Relaxed structures: Fm-3m HfO2(111) on P-3m1 BaMg2Sb2(0001)

7 cells of HfO2(111) on 4 of BaMg2Sb2(0001), with [12-3] along [11-20]; the film is strained by +1.3% and +1.3% in the plane and −1.4% along its normal. The learned potential PET-MAD placed the film on the substrate, for up to three pairs of terminations. DFT then relaxed up to 6 Å on each side of the interface, with the rest of the substrate held and the rest of the film rigid, and the same atoms of each slab alone.

The interface (12 Ba, 49 Hf, 24 Mg, 98 O and 24 Sb atoms), relaxed in r2SCAN+rVV10:
207
Lattice="9.5518 0 0 -4.7759 8.2721 0 0 0 57.6" pbc="T T F"
Mg 2.383 1.381 7.226
Mg 7.159 1.381 7.226
Mg -0.004 5.517 7.226
Mg 4.771 5.517 7.226
Sb -0.002 2.758 7.76
Sb 4.774 2.758 7.76
Sb -2.39 6.894 7.76
Sb 2.386 6.894 7.76
Ba 0.001 0.003 10.064
Ba 4.777 0.003 10.064
Ba -2.387 4.139 10.064
Ba 2.389 4.139 10.064
Sb 2.388 1.379 12.247
Sb 7.164 1.379 12.247
Sb 0 5.515 12.247
Sb 4.776 5.515 12.247
Mg 0 2.757 13.124
Mg 4.776 2.757 13.124
Mg -2.388 6.893 13.124
Mg 2.388 6.893 13.124
Mg 2.388 1.379 15.143
Mg 7.164 1.379 15.143
Mg 0 5.515 15.143
Mg 4.776 5.515 15.143
Sb 0 2.757 16.02
Sb 4.776 2.757 16.02
Sb -2.388 6.893 16.02
Sb 2.388 6.893 16.02
Ba 0 0 18.208
Ba 4.776 0 18.208
Ba -2.388 4.136 18.208
Ba 2.388 4.136 18.208
Sb 2.388 1.379 20.396
Sb 7.164 1.379 20.396
Sb 0 5.515 20.396
Sb 4.776 5.515 20.396
Mg 0 2.757 21.273
Mg 4.776 2.757 21.273
Mg -2.388 6.893 21.273
Mg 2.388 6.893 21.273
Mg 2.388 1.379 23.292
Mg 7.164 1.379 23.292
Mg 0 5.515 23.292
Mg 4.776 5.515 23.292
Sb 0 2.757 24.169
Sb 4.776 2.757 24.169
Sb -2.388 6.893 24.169
Sb 2.388 6.893 24.169
Ba 2.394 4.205 26.335
Ba 0.014 8.24 26.329
Ba 7.118 4.107 26.371
Ba 4.781 8.258 26.387
Sb 7.119 1.264 28.516
Sb 2.467 1.567 28.506
Sb -0.095 5.361 28.537
Sb 4.844 5.641 28.95
Mg 4.862 2.845 29.239
Mg -0.059 2.583 29.271
Mg 2.2 6.739 29.332
Mg -2.16 7.174 29.27
O 0.29 2.244 31.202
O 4.609 2.731 31.195
O 1.764 6.266 31.234
O -1.87 7.851 31.166
O -1.978 4.478 31.605
Hf 2.831 1.691 31.702
O 6.915 1.052 31.946
O 4.927 7.133 31.919
Hf 3.464 5.55 32.238
Hf -2.672 6.342 32.249
Hf 6.306 2.992 32.268
O 2.256 3.734 32.316
Hf 0.094 4.098 32.252
Hf 9.001 0.719 32.413
Hf 0.89 7.728 32.451
O 5.399 4.824 32.948
O -0.533 6.178 32.899
O 4.339 1.01 33.031
O 1.46 0.859 33.093
O -1.111 2.726 33.207
O 2.782 7.262 33.172
O 6.123 2.794 34.319
O 0.443 4.35 34.265
O -2.707 6.608 34.279
O 3.397 5.254 34.398
O 8.931 0.559 34.511
O 0.807 7.713 34.536
O 2.809 1.904 34.916
Hf 1.485 0.329 35.106
Hf 4.753 1.38 35.141
Hf 5.473 4.957 35.136
Hf -0.559 6.131 35.13
Hf -1.373 2.484 35.244
Hf 2.144 3.781 35.285
Hf 2.825 7.278 35.251
O -1.951 4.535 35.721
O 6.915 1.008 35.935
O 0.626 2.271 35.888
O 4.285 3.464 35.935
O 4.844 6.832 35.873
O -1.308 7.996 35.862
O 1.429 5.774 35.981
O 1.437 0.228 37.367
O 4.848 1.41 37.367
O -1.292 2.592 37.367
O 2.119 3.773 37.367
O 5.531 4.955 37.367
O -0.61 6.137 37.367
O 2.802 7.319 37.367
Hf 6.895 1.016 38.071
Hf 0.755 2.198 38.071
Hf 4.166 3.38 38.071
Hf -1.974 4.562 38.071
Hf 1.437 5.743 38.071
Hf 4.848 6.925 38.071
Hf -1.292 8.107 38.071
O 8.942 0.622 38.776
O 2.802 1.804 38.776
O 6.213 2.986 38.776
O 0.073 4.167 38.776
O 3.484 5.349 38.776
O -2.657 6.531 38.776
O 0.755 7.713 38.776
O 6.895 1.016 40.234
O 0.755 2.198 40.234
O 4.166 3.38 40.234
O -1.974 4.561 40.234
O 1.437 5.743 40.234
O 4.848 6.925 40.234
O -1.292 8.107 40.234
Hf 8.942 0.622 40.939
Hf 2.802 1.804 40.939
Hf 6.213 2.986 40.939
Hf 0.072 4.168 40.939
Hf 3.484 5.349 40.939
Hf -2.657 6.531 40.939
Hf 0.755 7.713 40.939
O 1.437 0.228 41.644
O 4.848 1.41 41.644
O -1.292 2.592 41.644
O 2.119 3.773 41.644
O 5.531 4.955 41.644
O -0.61 6.137 41.644
O 2.802 7.319 41.644
O 8.942 0.622 43.102
O 2.801 1.804 43.102
O 6.213 2.986 43.102
O 0.072 4.167 43.102
O 3.484 5.349 43.102
O -2.657 6.531 43.102
O 0.755 7.713 43.102
Hf 1.437 0.229 43.807
Hf 4.848 1.41 43.807
Hf -1.292 2.592 43.807
Hf 2.119 3.774 43.807
Hf 5.531 4.955 43.807
Hf -0.61 6.137 43.807
Hf 2.802 7.319 43.807
O 6.895 1.016 44.511
O 0.755 2.198 44.511
O 4.166 3.38 44.511
O -1.974 4.561 44.511
O 1.437 5.743 44.511
O 4.848 6.925 44.511
O -1.292 8.107 44.511
O 1.438 0.227 45.981
O 4.849 1.408 45.981
O -1.292 2.59 45.981
O 2.12 3.772 45.981
O 5.531 4.953 45.981
O -0.609 6.135 45.981
O 2.802 7.317 45.981
Hf 6.889 1.014 46.686
Hf 0.748 2.196 46.686
Hf 4.16 3.378 46.686
Hf -1.981 4.559 46.686
Hf 1.431 5.741 46.686
Hf 4.842 6.923 46.686
Hf -1.298 8.104 46.686
O 8.943 0.62 47.408
O 2.803 1.802 47.408
O 6.214 2.983 47.408
O 0.074 4.165 47.408
O 3.485 5.347 47.408
O -2.655 6.529 47.408
O 0.756 7.71 47.408
O 6.896 1.016 48.807
O 0.755 2.197 48.807
O 4.167 3.379 48.807
O -1.974 4.561 48.807
O 1.438 5.743 48.807
O 4.849 6.924 48.807
O -1.292 8.106 48.807
Hf 8.938 0.617 49.519
Hf 2.798 1.799 49.519
Hf 6.209 2.98 49.519
Hf 0.068 4.162 49.519
Hf 3.48 5.344 49.519
Hf -2.661 6.526 49.519
Hf 0.751 7.707 49.519
O 1.439 0.23 50.29
O 4.85 1.411 50.29
O -1.29 2.593 50.29
O 2.121 3.775 50.29
O 5.532 4.956 50.29
O -0.608 6.138 50.29
O 2.803 7.32 50.29

The strained slab of Fm-3m HfO2(111) alone (49 Hf and 98 O atoms), relaxed in r2SCAN+rVV10:
147
Lattice="9.5518 0 0 -4.7759 8.2721 0 0 0 32" pbc="T T F"
O 6.859 1.038 6.657
O 0.719 2.22 6.657
O 4.13 3.402 6.657
O -2.01 4.584 6.657
O 1.401 5.765 6.657
O 4.813 6.947 6.657
O -1.328 8.129 6.657
Hf 8.905 0.645 7.418
Hf 2.764 1.827 7.418
Hf 6.176 3.008 7.418
Hf 0.035 4.19 7.418
Hf 3.446 5.372 7.418
Hf -2.694 6.553 7.418
Hf 0.717 7.735 7.418
O 1.401 0.251 8.13
O 4.812 1.432 8.13
O -1.328 2.614 8.13
O 2.083 3.796 8.13
O 5.495 4.978 8.13
O -0.646 6.159 8.13
O 2.765 7.341 8.13
O 8.905 0.645 9.529
O 2.765 1.827 9.529
O 6.176 3.008 9.529
O 0.036 4.19 9.529
O 3.447 5.372 9.529
O -2.693 6.554 9.529
O 0.718 7.735 9.529
Hf 1.4 0.251 10.247
Hf 4.811 1.433 10.247
Hf -1.329 2.615 10.247
Hf 2.082 3.796 10.247
Hf 5.494 4.978 10.247
Hf -0.647 6.16 10.247
Hf 2.764 7.342 10.247
O 6.859 1.039 10.954
O 0.718 2.221 10.954
O 4.13 3.402 10.954
O -2.011 4.584 10.954
O 1.4 5.766 10.954
O 4.812 6.948 10.954
O -1.329 8.129 10.954
O 1.4 0.252 12.427
O 4.812 1.433 12.427
O -1.329 2.615 12.427
O 2.083 3.797 12.427
O 5.494 4.978 12.427
O -0.647 6.16 12.427
O 2.765 7.342 12.427
Hf 6.859 1.04 13.132
Hf 0.718 2.221 13.132
Hf 4.13 3.403 13.132
Hf -2.011 4.585 13.132
Hf 1.4 5.766 13.132
Hf 4.812 6.948 13.132
Hf -1.329 8.13 13.132
O 8.905 0.645 13.836
O 2.765 1.827 13.836
O 6.176 3.009 13.836
O 0.036 4.191 13.836
O 3.447 5.372 13.836
O -2.693 6.554 13.836
O 0.718 7.736 13.836
O 6.859 1.039 15.294
O 0.718 2.221 15.294
O 4.129 3.403 15.294
O -2.011 4.585 15.294
O 1.4 5.766 15.294
O 4.812 6.948 15.294
O -1.329 8.13 15.294
Hf 8.905 0.646 15.999
Hf 2.765 1.827 15.999
Hf 6.176 3.009 15.999
Hf 0.036 4.191 15.999
Hf 3.447 5.373 15.999
Hf -2.693 6.554 15.999
Hf 0.718 7.736 15.999
O 1.4 0.252 16.704
O 4.812 1.433 16.704
O -1.329 2.615 16.704
O 2.083 3.797 16.704
O 5.494 4.978 16.704
O -0.646 6.16 16.704
O 2.765 7.342 16.704
O 8.905 0.645 18.162
O 2.765 1.827 18.162
O 6.176 3.009 18.162
O 0.036 4.191 18.162
O 3.447 5.372 18.162
O -2.693 6.554 18.162
O 0.718 7.736 18.162
Hf 1.4 0.252 18.867
Hf 4.812 1.433 18.867
Hf -1.329 2.615 18.867
Hf 2.083 3.797 18.867
Hf 5.494 4.979 18.867
Hf -0.646 6.16 18.867
Hf 2.765 7.342 18.867
O 6.859 1.039 19.572
O 0.718 2.221 19.572
O 4.13 3.403 19.572
O -2.011 4.585 19.572
O 1.4 5.766 19.572
O 4.812 6.948 19.572
O -1.329 8.13 19.572
O 1.401 0.25 21.041
O 4.812 1.431 21.041
O -1.328 2.613 21.041
O 2.083 3.795 21.041
O 5.495 4.977 21.041
O -0.646 6.158 21.041
O 2.765 7.34 21.041
Hf 6.852 1.037 21.746
Hf 0.712 2.219 21.746
Hf 4.123 3.401 21.746
Hf -2.017 4.583 21.746
Hf 1.394 5.764 21.746
Hf 4.805 6.946 21.746
Hf -1.335 8.128 21.746
O 8.907 0.643 22.468
O 2.766 1.825 22.468
O 6.178 3.007 22.468
O 0.037 4.188 22.468
O 3.448 5.37 22.468
O -2.692 6.552 22.468
O 0.719 7.734 22.468
O 6.859 1.039 23.867
O 0.719 2.221 23.867
O 4.13 3.402 23.867
O -2.01 4.584 23.867
O 1.401 5.766 23.867
O 4.812 6.948 23.867
O -1.328 8.129 23.867
Hf 8.901 0.64 24.579
Hf 2.761 1.822 24.579
Hf 6.172 3.003 24.579
Hf 0.032 4.185 24.579
Hf 3.443 5.367 24.579
Hf -2.697 6.549 24.579
Hf 0.714 7.73 24.579
O 1.402 0.253 25.351
O 4.813 1.434 25.351
O -1.327 2.616 25.351
O 2.084 3.798 25.351
O 5.496 4.98 25.351
O -0.645 6.161 25.351
O 2.767 7.343 25.351
